Relaxed surfaces of Sr2Pt7In12 (P-6)

Miller indices refer to the conventional cell with roughly a = 11.1 Å, c = 4.4 Å. A slab's termination, or an adsorbate's site, needn't be the most stable one. Unless it was free, the lattice is the bulk crystal's, which may come from another functional.

A (21-31) slab (48 In, 28 Pt and 8 Sr atoms), relaxed in r2SCAN with the first 39 atoms held:
84
Lattice="11.8382 0 0 1.9535 13.8802 0 0 0 25.606" pbc="T T F"
Pt 8.751 10.803 10.559
In 6.33 5.958 10.905
Pt 4.875 8.348 10.934
In 11.411 5.314 11.106
Sr 5.493 11.716 11.117
In 8.933 13.526 11.173
In 4.355 1.351 11.256
In 11.102 1.783 11.273
In 1.984 3.27 11.259
In 2.03 12.651 11.535
Sr 7.873 2.951 11.579
In 2.55 9.646 11.62
Pt 4.52 4.124 11.807
In 2.932 6.508 11.767
In 7.348 8.73 11.947
In 11.229 10.91 11.864
Pt 8.876 6.345 11.953
Pt 12.205 8.065 12.041
Pt 11.383 13.727 12.362
Pt 11.946 3.581 13.244
In 8.405 11.28 13.244
Pt 7.165 13.732 13.331
In 4.743 8.887 13.677
Pt 3.289 11.277 13.706
Sr 1.954 0.765 13.889
In 5.394 2.575 13.945
In 9.824 8.243 13.878
In 2.769 4.28 14.028
In 9.515 4.712 14.045
In 12.236 6.199 14.031
In 10.328 1.699 14.306
Sr 6.286 5.88 14.351
In 12.802 12.575 14.392
In 1.345 9.437 14.539
Pt 2.934 7.053 14.579
In 9.643 13.839 14.635
Pt 7.29 9.274 14.725
In 5.762 11.659 14.718
Pt 10.619 10.994 14.813
In 11.716 5.353 7.654
Pt 10.461 7.765 8.016
In 7.789 3.056 8.104
Pt 5.37 11.765 8.112
In 3.54 0.608 8.272
Pt 6.402 5.438 8.3
In 10.586 10.477 8.315
In 0.986 2.557 8.412
Sr 7.11 8.831 8.352
In 7.971 12.413 8.412
In 2.835 12.685 8.437
In 4.066 6.78 8.522
In 3.711 9.715 8.675
Sr 11.405 13.874 8.924
In 4.5 3.649 8.994
In 8.942 5.767 9.043
Pt 6.075 1.247 9.09
Pt 10.298 3.388 9.216
In 12.928 7.963 9.165
Pt 1.983 5.273 9.432
Pt 13.042 10.773 9.562
Pt 1.686 0.664 10.425
In 9.98 8.358 10.537
Pt 7.889 2.74 14.939
Pt 10.395 6.551 16.041
In 4.935 0.382 16.113
Pt 3.602 2.776 16.152
Pt 11.567 0.393 16.434
Sr 12.225 3.704 16.602
In 3.031 11.884 16.699
In 3.644 5.434 16.846
In 7.921 7.639 16.802
In 8.247 11.29 16.91
In 1.161 7.284 16.988
Sr 4.532 8.835 17.041
In 10.462 9.184 17.031
Pt 12.994 10.03 17.094
In 6.201 2.907 17.222
In 8.814 4.638 17.179
Pt 7.333 0.055 17.258
Pt 5.626 12.226 17.28
In 11.506 12.335 17.325
In 9.389 1.75 17.388
Pt 6.27 5.617 17.361
In 2.213 0.796 17.453

A (21-31) slab with C added as an adsorbate (1 C, 48 In, 28 Pt and 8 Sr atoms), relaxed in r2SCAN with the first 42 atoms held:
85
Lattice="11.8382 0 0 1.9535 13.8802 0 0 0 25.606" pbc="T T F"
In 11.716 5.353 6.404
Pt 10.461 7.765 6.766
In 7.789 3.056 6.854
Pt 5.37 11.765 6.862
In 3.54 0.608 7.022
Pt 6.402 5.438 7.05
Sr 7.11 8.831 7.102
In 10.586 10.477 7.065
In 0.986 2.557 7.162
In 7.971 12.413 7.162
In 2.835 12.685 7.187
In 4.066 6.78 7.272
In 3.711 9.715 7.425
In 4.5 3.649 7.744
Sr 11.405 13.874 7.674
Pt 6.075 1.247 7.84
In 8.942 5.767 7.793
In 12.928 7.963 7.915
Pt 10.298 3.388 7.966
Pt 1.983 5.273 8.182
Pt 13.042 10.773 8.312
Pt 1.686 0.664 9.175
In 9.98 8.358 9.287
Pt 8.751 10.803 9.309
In 6.33 5.958 9.655
Pt 4.875 8.348 9.684
In 11.411 5.314 9.856
Sr 5.493 11.716 9.867
In 8.933 13.526 9.923
In 4.355 1.351 10.006
In 11.102 1.783 10.023
In 1.984 3.27 10.009
Sr 7.873 2.951 10.329
In 2.03 12.651 10.285
In 2.55 9.646 10.37
In 2.932 6.508 10.517
Pt 4.52 4.124 10.557
In 11.229 10.91 10.614
Pt 8.876 6.345 10.703
In 7.348 8.73 10.697
Pt 12.205 8.065 10.791
Pt 11.383 13.727 11.112
Pt 11.977 3.62 11.998
In 8.414 11.259 12.034
Pt 7.17 13.725 12.133
In 4.665 8.873 12.429
Pt 3.215 11.293 12.426
Sr 1.947 0.789 12.594
In 5.382 2.532 12.707
In 9.699 8.212 12.742
In 2.807 4.253 12.83
In 9.562 4.795 12.836
In 12.248 6.236 12.856
In 10.397 1.716 13.09
Sr 6.27 5.881 13.129
In 1.334 9.341 13.145
In 7.726 0.025 13.24
In 5.673 11.746 13.243
In 12.783 12.522 13.234
Pt 2.977 6.976 13.363
Pt 10.682 10.788 13.378
Pt 7.137 9.266 13.479
Pt 7.939 2.787 13.647
Pt 3.699 2.726 14.913
Pt 10.381 6.613 14.881
In 4.889 0.17 15.035
Pt 11.659 0.39 15.182
Sr 12.267 3.771 15.361
C 6.895 9.853 15.419
In 3.282 11.923 15.48
In 8.771 11.386 15.627
In 3.683 5.353 15.66
Pt 13.164 10.1 15.673
In 1.211 7.313 15.763
In 7.904 7.73 15.819
In 10.654 9.198 15.782
Pt 7.449 0.129 15.896
In 6.284 2.814 15.926
In 8.836 4.64 15.927
Sr 4.45 8.665 15.912
Pt 5.974 11.538 15.855
Pt 6.31 5.569 16.119
In 2.219 0.909 16.227
In 9.512 1.78 16.151
In 11.717 12.396 16.195

A (21-31) slab with C added as an adsorbate (1 C, 48 In, 28 Pt and 8 Sr atoms), relaxed in r2SCAN with the first 42 atoms held:
85
Lattice="11.8382 0 0 1.9535 13.8802 0 0 0 25.606" pbc="T T F"
In 2.213 0.796 6.903
In 9.389 1.75 6.968
Pt 6.27 5.617 6.995
In 11.506 12.335 7.031
Pt 7.333 0.055 7.098
In 6.201 2.907 7.134
Pt 5.626 12.226 7.076
In 8.814 4.638 7.177
Sr 4.532 8.835 7.315
In 10.462 9.184 7.325
Pt 12.994 10.03 7.262
In 1.161 7.284 7.368
In 8.247 11.29 7.446
In 3.644 5.434 7.51
In 7.921 7.639 7.554
In 3.031 11.884 7.657
Sr 12.225 3.704 7.754
Pt 11.567 0.393 7.922
In 4.935 0.382 8.243
Pt 3.602 2.776 8.204
Pt 10.395 6.551 8.315
Pt 7.889 2.74 9.416
Pt 10.619 10.994 9.543
Pt 7.29 9.274 9.631
In 5.762 11.659 9.638
In 9.643 13.839 9.721
Pt 2.934 7.053 9.777
In 1.345 9.437 9.817
In 10.328 1.699 10.05
Sr 6.286 5.88 10.005
In 12.802 12.575 9.964
In 2.769 4.28 10.328
In 9.515 4.712 10.311
In 12.236 6.199 10.325
In 5.394 2.575 10.411
Sr 1.954 0.765 10.467
In 9.824 8.243 10.478
Pt 3.289 11.277 10.65
In 4.743 8.887 10.679
Pt 7.165 13.732 11.025
Pt 11.946 3.581 11.112
In 8.405 11.28 11.112
Pt 11.369 13.73 12.008
Pt 12.123 8.185 12.2
Pt 8.805 6.367 12.319
In 7.315 8.751 12.423
Pt 4.533 4.165 12.476
In 3.004 6.56 12.594
In 11.235 10.954 12.603
Sr 7.824 2.878 12.728
In 2.522 9.653 12.781
In 2.02 12.647 12.848
In 4.32 1.368 13.106
In 11.092 1.797 13.085
In 2.011 3.323 13.146
In 11.576 5.471 13.175
Sr 5.463 11.773 13.223
In 8.903 13.518 13.203
Pt 4.849 8.384 13.449
In 6.278 6.019 13.461
In 9.93 8.324 13.83
Pt 8.75 10.811 13.834
Pt 1.7 0.683 13.877
In 9.067 5.334 14.806
Pt 1.973 5.375 14.92
Pt 13 10.735 14.865
Pt 6.03 1.272 15.267
In 4.753 3.799 15.291
In 12.699 7.951 15.328
Pt 10.277 3.018 15.351
Sr 11.32 13.825 15.475
In 3.634 9.731 15.708
In 4.124 6.772 15.876
In 7.902 12.467 15.936
In 2.765 12.734 15.891
In 1.009 2.482 16.013
Sr 6.989 9.076 16.032
In 3.501 0.72 16.137
In 10.553 10.268 16.128
Pt 6.696 5.729 16.2
Pt 5.286 11.85 16.238
In 7.721 3.052 16.396
Pt 9.922 7.469 16.399
In 11.639 5.268 16.652
C 8.225 6.712 16.776

A (21-31) slab (48 In, 28 Pt and 8 Sr atoms), relaxed in r2SCAN with the first 42 atoms held:
84
Lattice="11.8382 0 0 1.9535 13.8802 0 0 0 25.606" pbc="T T F"
In 2.213 0.796 6.903
In 9.389 1.75 6.968
Pt 6.27 5.617 6.995
In 11.506 12.335 7.031
Pt 7.333 0.055 7.098
In 6.201 2.907 7.134
Pt 5.626 12.226 7.076
In 8.814 4.638 7.177
Sr 4.532 8.835 7.315
In 10.462 9.184 7.325
Pt 12.994 10.03 7.262
In 1.161 7.284 7.368
In 8.247 11.29 7.446
In 3.644 5.434 7.51
In 7.921 7.639 7.554
In 3.031 11.884 7.657
Sr 12.225 3.704 7.754
Pt 11.567 0.393 7.922
In 4.935 0.382 8.243
Pt 3.602 2.776 8.204
Pt 10.395 6.551 8.315
Pt 7.889 2.74 9.416
Pt 10.619 10.994 9.543
Pt 7.29 9.274 9.631
In 5.762 11.659 9.638
In 9.643 13.839 9.721
Pt 2.934 7.053 9.777
In 1.345 9.437 9.817
In 10.328 1.699 10.05
Sr 6.286 5.88 10.005
In 12.802 12.575 9.964
In 2.769 4.28 10.328
In 9.515 4.712 10.311
In 12.236 6.199 10.325
In 5.394 2.575 10.411
Sr 1.954 0.765 10.467
In 9.824 8.243 10.478
Pt 3.289 11.277 10.65
In 4.743 8.887 10.679
Pt 7.165 13.732 11.025
Pt 11.946 3.581 11.112
In 8.405 11.28 11.112
Pt 11.391 13.756 12.011
Pt 12.169 8.185 12.191
In 7.331 8.709 12.408
Pt 4.518 4.143 12.473
Pt 8.844 6.279 12.457
In 2.958 6.553 12.585
In 11.255 10.985 12.579
Sr 7.848 2.957 12.755
In 2.561 9.679 12.764
In 2.049 12.672 12.851
In 4.301 1.334 13.095
In 11.085 1.816 13.086
In 2 3.299 13.082
Sr 5.499 11.743 13.238
In 8.929 13.534 13.201
In 11.339 5.265 13.282
In 6.265 5.983 13.409
Pt 4.86 8.362 13.427
In 9.983 8.352 13.765
Pt 8.744 10.804 13.792
Pt 1.668 0.701 13.954
Pt 13.062 10.799 14.842
Pt 1.935 5.313 14.898
In 12.895 7.986 15.122
Pt 10.231 3.372 15.169
Pt 6.038 1.256 15.254
In 4.461 3.667 15.314
In 8.901 5.774 15.348
Sr 9.454 0.035 15.445
In 3.708 9.735 15.709
In 4.016 6.798 15.845
In 0.954 2.605 15.926
In 2.85 12.718 15.934
Pt 6.35 5.46 16.023
Sr 7.102 8.836 15.991
In 10.589 10.486 16.032
In 7.976 12.423 15.952
In 3.53 0.625 16.107
In 7.721 3.072 16.264
Pt 10.442 7.783 16.3
Pt 5.379 11.778 16.25
In 11.687 5.371 16.708

A (21-31) slab (48 In, 28 Pt and 8 Sr atoms), relaxed in r2SCAN with the first 42 atoms held:
84
Lattice="11.8382 0 0 1.9535 13.8802 0 0 0 25.606" pbc="T T F"
In 11.716 5.353 6.404
Pt 10.461 7.765 6.766
In 7.789 3.056 6.854
Pt 5.37 11.765 6.862
In 3.54 0.608 7.022
Pt 6.402 5.438 7.05
Sr 7.11 8.831 7.102
In 10.586 10.477 7.065
In 0.986 2.557 7.162
In 7.971 12.413 7.162
In 2.835 12.685 7.187
In 4.066 6.78 7.272
In 3.711 9.715 7.425
In 4.5 3.649 7.744
Sr 11.405 13.874 7.674
Pt 6.075 1.247 7.84
In 8.942 5.767 7.793
In 12.928 7.963 7.915
Pt 10.298 3.388 7.966
Pt 1.983 5.273 8.182
Pt 13.042 10.773 8.312
Pt 1.686 0.664 9.175
In 9.98 8.358 9.287
Pt 8.751 10.803 9.309
In 6.33 5.958 9.655
Pt 4.875 8.348 9.684
In 11.411 5.314 9.856
Sr 5.493 11.716 9.867
In 8.933 13.526 9.923
In 4.355 1.351 10.006
In 11.102 1.783 10.023
In 1.984 3.27 10.009
Sr 7.873 2.951 10.329
In 2.03 12.651 10.285
In 2.55 9.646 10.37
In 2.932 6.508 10.517
Pt 4.52 4.124 10.557
In 11.229 10.91 10.614
Pt 8.876 6.345 10.703
In 7.348 8.73 10.697
Pt 12.205 8.065 10.791
Pt 11.383 13.727 11.112
Pt 11.955 3.6 11.997
In 8.423 11.293 12.039
Pt 7.131 13.707 12.113
In 4.736 8.893 12.414
Pt 3.232 11.28 12.451
Sr 1.922 0.753 12.587
In 5.35 2.562 12.682
In 9.781 8.177 12.711
In 2.773 4.252 12.828
In 9.555 4.789 12.834
In 12.284 6.212 12.856
In 10.346 1.723 13.09
Sr 6.215 5.855 13.095
In 1.344 9.312 13.139
In 7.705 0.053 13.22
In 12.767 12.508 13.185
Pt 3.017 6.996 13.326
Pt 10.673 10.763 13.399
In 5.698 11.662 13.378
Pt 7.267 9.308 13.471
Pt 7.881 2.811 13.641
In 4.906 0.351 14.844
Pt 3.59 2.75 14.933
Pt 10.42 6.546 14.874
Pt 11.542 0.378 15.189
Sr 12.233 3.697 15.383
In 7.901 7.613 15.525
In 3.009 11.874 15.465
In 8.237 11.303 15.612
In 3.631 5.407 15.655
Pt 12.924 10.068 15.65
In 1.177 7.332 15.764
Sr 4.515 8.831 15.76
In 10.41 9.193 15.818
Pt 7.338 0.065 15.875
In 6.209 2.863 15.934
In 8.809 4.621 15.933
Pt 5.61 12.168 15.968
In 11.437 12.315 16.034
Pt 6.268 5.577 16.099
In 2.194 0.768 16.184
In 9.385 1.745 16.153
